Relaxed structures from a DFT study of Zr5Al3 (I4/mcm)

They can include metastable forms and reference structures, such as a clean host or a free molecule. Learned potentials proposed many of the starting structures, and made any amorphous part.

A crystal (Zr5Al3), relaxed in rev-vdW-DF2:
{"group": "I4/mcm", "cell": {"a": 11.022, "c": 5.37}, "sites": [["Al", "4a", 0, 0, 0.25], ["Al", "8h", 0.1634, 0.3366, 0], ["Zr", "4b", 0, 0.5, 0.25], ["Zr", "16k", 0.0787, 0.2197, 0.5]]}

A crystal (Zr5Al3), relaxed in rev-vdW-DF2:
{"group": "P6_3/mcm", "cell": {"a": 8.297, "c": 5.514}, "sites": [["Al", "6g", 0, 0.3933, 0.25], ["Zr", "4d", "1/3", "2/3", 0], ["Zr", "6g", 0, 0.2382, 0.75]]}
